Relaxed structures: P213 PtAl(110) on Fm-3m Au(110)

1 cell of PtAl(110) on 3 of Au(110), with [001] along [1-1-2]; the film is strained by +3.4% and +3.4% in the plane and −2.6% along its normal. The learned potential PET-MAD placed the film on the substrate, for up to three pairs of terminations. DFT then relaxed up to 6 Å on each side of the interface, with the rest of the substrate held and the rest of the film rigid, and the same atoms of each slab alone.

The interface (16 Al, 24 Au and 16 Pt atoms), relaxed in r2SCAN+rVV10:
56
Lattice="2.9074 4.1116 0 -5.8147 4.1116 0 0 0 38.4" pbc="T T F"
Au -1.448 2.052 7.226
Au -4.355 6.164 7.226
Au -1.448 6.164 7.226
Au -5.81 4.108 8.484
Au -2.903 4.108 8.484
Au 0.004 4.108 8.484
Au -1.45 2.054 10.068
Au -4.357 6.166 10.068
Au -1.45 6.166 10.068
Au -5.813 4.112 11.483
Au -2.906 4.112 11.483
Au 0.001 4.112 11.483
Au -1.462 2.067 12.883
Au -4.354 6.162 13.014
Au -1.454 6.194 12.959
Au -0.02 4.116 14.347
Au -2.911 8.209 14.382
Au -2.911 4.185 14.483
Au -1.428 2.027 15.645
Au -1.532 6.31 15.866
Au -4.379 6.019 16.153
Au -0.289 4.165 17.177
Au 2.596 4.143 17.363
Au -2.555 2.721 17.989
Al -2.11 6.076 18.377
Al 0.87 2.881 19.041
Pt -4.065 4.658 19.111
Pt -1.103 1.151 19.781
Pt -1.101 4.285 19.998
Al -3.105 2.624 20.62
Pt -2.881 6.798 20.74
Al -4.942 5.121 21.373
Al 0.845 4.082 21.754
Al -2.032 4.972 22.341
Pt -1.115 2.454 22.354
Pt -4.037 3.317 22.974
Pt -4.016 6.398 23.408
Al -0.252 0.634 24.013
Pt -0.035 4.753 24.041
Al -2.041 3.07 24.642
Al -2.041 6.149 25.083
Al 0.872 2.943 25.716
Pt -4.043 4.491 25.681
Pt -1.147 1.275 26.299
Pt -1.152 4.375 26.756
Al -3.17 2.692 27.389
Pt -2.921 6.837 27.37
Al -4.899 5.109 27.984
Al 0.849 4.096 28.36
Pt -1.117 2.442 28.887
Al -2.115 5.108 29.204
Pt -4.068 3.368 29.807
Pt -4.191 6.399 30.02
Al -0.282 0.556 30.55
Pt 0.02 4.791 30.616
Al -1.946 3.076 31.11

The strained slab of P213 PtAl(110) alone (16 Al and 16 Pt atoms), relaxed in r2SCAN+rVV10:
32
Lattice="2.9074 4.1116 0 -5.8147 4.1116 0 0 0 25.6" pbc="T T F"
Al -2.01 6.245 6.597
Al 0.821 2.861 7.112
Pt -3.975 4.519 7.096
Pt -1.067 1.138 7.653
Pt -1.075 4.309 7.901
Al -2.985 2.614 8.476
Pt -2.951 6.818 8.804
Al -4.955 5.117 9.299
Al 0.848 4.126 9.675
Pt -1.105 2.466 10.31
Al -2.027 4.96 10.265
Pt -4.017 3.304 10.909
Pt -4.024 6.387 11.383
Al -0.24 0.637 11.95
Pt -0.023 4.756 11.978
Al -2.029 3.072 12.58
Al -2.029 6.152 13.021
Pt -4.032 4.494 13.619
Al 0.884 2.946 13.653
Pt -1.135 1.278 14.237
Pt -1.14 4.377 14.694
Al -3.158 2.695 15.326
Pt -2.909 6.839 15.307
Al -4.887 5.112 15.922
Al 0.861 4.099 16.298
Pt -1.105 2.445 16.825
Al -2.103 5.11 17.141
Pt -4.056 3.37 17.744
Pt -4.179 6.402 17.958
Al -0.27 0.559 18.487
Pt 0.032 4.793 18.554
Al -1.934 3.079 19.048

The interface (16 Al, 24 Au and 16 Pt atoms), relaxed in r2SCAN+rVV10:
56
Lattice="2.9074 4.1116 0 -5.8147 4.1116 0 0 0 38.4" pbc="T T F"
Au -1.448 2.052 7.208
Au -4.355 6.164 7.208
Au -1.448 6.164 7.208
Au -5.81 4.108 8.466
Au -2.903 4.108 8.466
Au 0.004 4.108 8.466
Au -1.45 2.054 10.05
Au -4.357 6.166 10.05
Au -1.45 6.166 10.05
Au -5.813 4.112 11.465
Au -2.906 4.112 11.465
Au 0.001 4.112 11.465
Au 1.418 2.084 12.915
Au -1.436 6.173 12.888
Au -1.46 2.033 13.009
Au -2.897 4.148 14.271
Au 2.88 4.113 14.394
Au -0.038 4.089 14.476
Au -1.362 6.251 15.735
Au 1.407 2.044 15.798
Au -1.437 1.868 16.114
Au -2.785 4.3 17.017
Au -2.826 8.01 17.392
Au 0.065 3.883 17.492
Pt -0.898 6.4 18.619
Pt -0.858 1.605 19.187
Al -1.908 3.988 19.289
Al 1.189 3.091 19.634
Al -4.719 4.208 19.991
Pt -2.78 5.839 20.736
Al 0.012 5.756 20.822
Pt -0.838 3.328 21.47
Pt 2.025 4.376 21.783
Al 1.117 1.905 22.417
Pt -3.785 3.478 22.427
Al -1.788 5.156 23.047
Al -1.798 2.05 23.491
Pt 0.233 3.735 24.077
Al -2.864 7.853 24.111
Pt -3.75 5.392 24.732
Pt -0.876 6.438 25.141
Pt -0.856 1.435 25.788
Al -1.759 3.968 25.76
Al 1.142 3.091 26.368
Al -4.634 4.092 26.838
Pt -2.669 5.775 27.468
Al 0.014 5.758 27.483
Pt -0.876 3.326 28.054
Pt 2.058 4.405 28.411
Al 1.101 1.907 28.972
Pt -3.743 3.372 29.25
Al -1.725 5.114 29.917
Al -1.758 2.058 30.228
Pt 0.303 3.728 30.615
Al -2.886 7.806 30.75
Pt -3.887 5.511 31.142

The strained slab of P213 PtAl(110) alone (16 Al and 16 Pt atoms), relaxed in r2SCAN+rVV10:
32
Lattice="2.9074 4.1116 0 -5.8147 4.1116 0 0 0 25.6" pbc="T T F"
Pt -0.784 6.423 6.586
Al -1.829 3.963 6.989
Pt -0.936 1.496 7.151
Al 1.084 3.146 7.458
Al -4.779 4.171 7.849
Pt -2.852 5.788 8.48
Al -0.009 5.748 8.744
Pt -0.849 3.369 9.31
Pt 2.003 4.345 9.701
Al 1.091 1.903 10.252
Pt -3.818 3.479 10.276
Al -1.844 5.171 10.87
Al -1.812 2.068 11.354
Pt 0.2 3.736 11.938
Al -2.898 7.855 11.973
Pt -3.784 5.393 12.594
Pt -0.91 6.439 13.003
Pt -0.889 1.436 13.65
Al -1.792 3.969 13.622
Al 1.109 3.092 14.23
Al -4.668 4.093 14.7
Pt -2.702 5.776 15.329
Al -0.019 5.759 15.345
Pt -0.909 3.327 15.916
Pt 2.024 4.406 16.273
Al 1.068 1.908 16.834
Pt -3.777 3.373 17.112
Al -1.758 5.116 17.779
Al -1.791 2.059 18.09
Pt 0.27 3.73 18.476
Al -2.919 7.807 18.612
Pt -3.92 5.513 19.003

The interface (16 Al, 24 Au and 16 Pt atoms), relaxed in r2SCAN+rVV10:
56
Lattice="2.9074 4.1116 0 -5.8147 4.1116 0 0 0 38.4" pbc="T T F"
Au -1.448 2.052 7.23
Au -4.355 6.164 7.23
Au -1.448 6.164 7.23
Au -5.81 4.108 8.488
Au -2.903 4.108 8.488
Au 0.004 4.108 8.488
Au -1.45 2.054 10.072
Au -4.357 6.166 10.072
Au -1.45 6.166 10.072
Au -5.813 4.112 11.487
Au -2.906 4.112 11.487
Au 0.001 4.112 11.487
Au 1.451 2.058 12.939
Au -1.451 2.026 12.952
Au -1.468 6.165 12.967
Au -2.929 4.092 14.332
Au -0.015 4.098 14.383
Au -5.797 4.103 14.47
Au 1.47 2.124 15.797
Au -1.476 2.022 15.856
Au -1.496 6.1 15.933
Au -3.068 4.074 17.113
Au 0.055 4.016 17.282
Au 0.1 0.821 17.849
Pt -3.466 6.433 18.646
Al -0.892 6.153 18.65
Pt -1.801 3.691 19.422
Pt 1.041 4.792 19.743
Al 0.207 2.312 20.164
Pt -4.71 3.877 20.332
Al -2.725 5.545 20.873
Al -2.713 2.448 21.369
Al 2.034 4.131 21.965
Pt -0.677 4.151 21.987
Pt 1.145 1.689 22.549
Pt -1.799 6.83 23.004
Al -2.694 4.37 23.605
Pt -1.739 1.827 23.655
Al 0.239 3.479 24.231
Al 0.235 0.394 24.672
Pt -3.568 6.176 25.27
Al -0.851 6.183 25.305
Pt -1.737 3.721 25.925
Pt 1.154 4.765 26.314
Al 0.245 2.287 26.94
Pt -4.616 3.868 26.981
Al -2.635 5.569 27.583
Al -2.667 2.418 28.007
Pt -0.665 4.143 28.552
Al 2.083 4.062 28.572
Pt -4.583 5.774 29.308
Pt -1.777 6.719 29.805
Al -2.683 4.271 30.191
Pt -1.734 1.772 30.364
Al 0.206 3.493 30.77
Al 0.074 0.27 31.109

The strained slab of P213 PtAl(110) alone (16 Al and 16 Pt atoms), relaxed in r2SCAN+rVV10:
32
Lattice="2.9074 4.1116 0 -5.8147 4.1116 0 0 0 25.6" pbc="T T F"
Al -0.887 6.127 6.641
Pt -3.434 6.28 6.757
Pt -1.901 3.741 7.148
Pt 1.071 4.765 7.5
Al 0.112 2.338 7.889
Pt -4.762 3.943 8.161
Al -2.743 5.432 8.845
Al -2.683 2.442 9.174
Pt -0.712 4.114 9.827
Al 1.989 4.102 9.764
Pt 1.088 1.678 10.414
Pt -1.81 6.818 10.832
Pt -1.757 1.803 11.478
Al -2.72 4.349 11.471
Al 0.221 3.47 12.072
Al 0.217 0.384 12.513
Pt -3.586 6.167 13.111
Al -0.869 6.173 13.146
Pt -1.755 3.712 13.766
Pt 1.136 4.755 14.156
Al 0.227 2.277 14.781
Pt -4.634 3.858 14.822
Al -2.653 5.56 15.425
Al -2.685 2.408 15.849
Pt -0.683 4.133 16.393
Al 2.065 4.052 16.414
Pt -4.601 5.764 17.15
Pt -1.795 6.71 17.646
Al -2.701 4.261 18.032
Pt -1.752 1.762 18.206
Al 0.188 3.483 18.611
Al 0.056 0.26 18.951
